Relaxed point defects in ZnGeN2 (Pna21)

Each is one defect in a periodic cell, named by the atoms that it adds and removes. Nearby atoms may have rearranged, and its site needn't be the most stable one. Unless it was free, the lattice is the bulk crystal's, which may come from another functional.

One N vacancy (Ge32N63Zn32, net moment 1 μB), relaxed in r2SCANh:
127
Lattice="0 6.415 -10.3451 0 -6.415 -10.3451 -10.8695 -6.415 0" pbc="T T T"
N -5.079 -2.508 -18.835
N -2.356 -0.695 -18.83
N -7.632 -4.103 -18.657
N -10.337 -5.474 -18.634
Ge -8.578 -5.612 -18.098
Ge -5.85 -4.013 -18.103
Zn -3.168 -2.404 -18.108
Zn -0.449 -0.775 -18.106
N -5.797 -3.913 -16.251
N -8.509 -5.718 -16.247
N -3.083 0.698 -16.246
N -8.706 -2.312 -16.062
N -3.259 -2.307 -16.072
N -5.982 -0.914 -16.072
N -0.542 -0.916 -16.071
N -0.381 2.465 -16.144
Ge -10.457 -8.827 -15.526
Ge -7.737 -7.222 -15.515
Zn -10.414 -5.641 -15.501
Zn -4.979 -5.619 -15.518
Zn -7.699 -4.019 -15.509
Zn -2.263 -4.009 -15.52
Ge -5.023 -2.407 -15.516
Ge -2.309 -0.807 -15.518
N -10.508 -8.92 -13.679
N -7.787 -7.111 -13.666
N -5.077 -2.506 -13.665
N -7.797 -0.705 -13.661
N -2.368 -0.699 -13.669
N -10.508 -2.496 -13.631
N -10.325 -5.505 -13.469
N -4.888 -5.507 -13.481
N -7.61 -4.113 -13.476
N -2.172 -4.108 -13.485
N -4.901 0.906 -13.483
N -2.185 2.304 -13.459
Zn -8.606 -8.824 -12.953
Zn -0.455 -0.798 -12.964
Zn -5.883 -7.211 -12.93
Ge -8.562 -5.611 -12.922
Ge -3.121 -5.603 -12.924
Ge -5.843 -4.012 -12.926
Ge -0.407 -3.998 -12.92
Zn -8.6 -2.41 -12.918
Zn -3.168 -2.409 -12.933
Zn -5.888 -0.8 -12.933
Ge -3.137 0.805 -12.924
Ge -0.415 2.403 -12.918
N -8.503 -5.712 -11.07
N -3.062 -5.7 -11.072
N -5.79 -3.906 -11.075
N -0.339 -3.874 -11.073
N -8.513 0.703 -11.075
N -3.094 0.707 -11.072
N -5.794 2.512 -11.077
N -0.359 2.516 -11.067
N -0.557 -0.863 -10.955
N -8.668 -8.709 -10.936
N -5.961 -7.309 -10.887
N -8.689 -2.301 -10.885
N -3.255 -2.3 -10.896
N -5.976 -0.906 -10.895
N -3.252 4.123 -10.889
N -0.531 5.525 -10.879
Zn -7.709 -10.411 -10.363
Ge -7.733 -7.226 -10.355
Zn -10.42 -5.614 -10.362
Ge -2.302 -0.798 -10.364
Zn -4.992 0.8 -10.35
Zn -2.268 2.411 -10.352
Zn -10.422 -11.992 -10.324
Ge -10.444 -8.754 -10.295
Ge -5.018 -8.814 -10.343
Ge -2.299 -7.209 -10.335
Zn -4.966 -5.606 -10.344
Zn -7.695 -4.006 -10.346
Zn -2.229 -3.992 -10.327
Ge -10.456 -2.394 -10.337
Ge -5.019 -2.401 -10.342
Ge -7.741 -0.8 -10.34
N -7.824 -7.151 -8.489
N -10.509 -2.51 -8.483
N -5.078 -2.508 -8.489
N -7.795 -0.697 -8.488
N -2.333 -0.715 -8.499
N -10.336 -5.536 -8.313
N -4.885 -5.508 -8.305
N -7.614 -4.13 -8.308
N -2.139 -4.088 -8.29
N -4.898 0.899 -8.311
N -2.18 2.296 -8.312
Zn -5.883 -7.212 -7.764
Ge -8.568 -5.623 -7.755
Ge -3.105 -5.59 -7.752
Ge -5.845 -4.016 -7.754
Zn -8.602 -2.412 -7.762
Zn -3.168 -2.421 -7.76
Zn -5.891 -0.804 -7.758
Zn -0.461 -0.807 -7.756
Ge -3.127 0.797 -7.759
Ge -0.416 2.396 -7.76
Zn -8.59 -8.842 -7.729
Ge -0.346 -3.896 -7.686
N -8.516 -5.723 -5.905
N -5.796 -3.91 -5.903
N -3.07 0.693 -5.909
N -0.356 2.493 -5.911
N -8.688 -2.305 -5.727
N -3.261 -2.305 -5.719
N -5.972 -0.907 -5.723
N -0.534 -0.932 -5.732
Ge -7.745 -7.225 -5.164
Zn -10.42 -5.626 -5.169
Zn -4.986 -5.62 -5.176
Zn -7.701 -4.012 -5.177
Ge -5.025 -2.405 -5.167
Ge -2.306 -0.813 -5.167
Ge -10.467 -8.844 -5.132
Zn -2.285 -4.014 -5.15
N -5.077 -2.506 -3.315
N -2.352 -0.698 -3.316
N -10.333 -5.504 -3.137
N -7.613 -4.12 -3.143
Ge -8.569 -5.611 -2.581
Ge -5.85 -4.012 -2.583
Zn -3.17 -2.402 -2.581
Zn -0.45 -0.787 -2.568
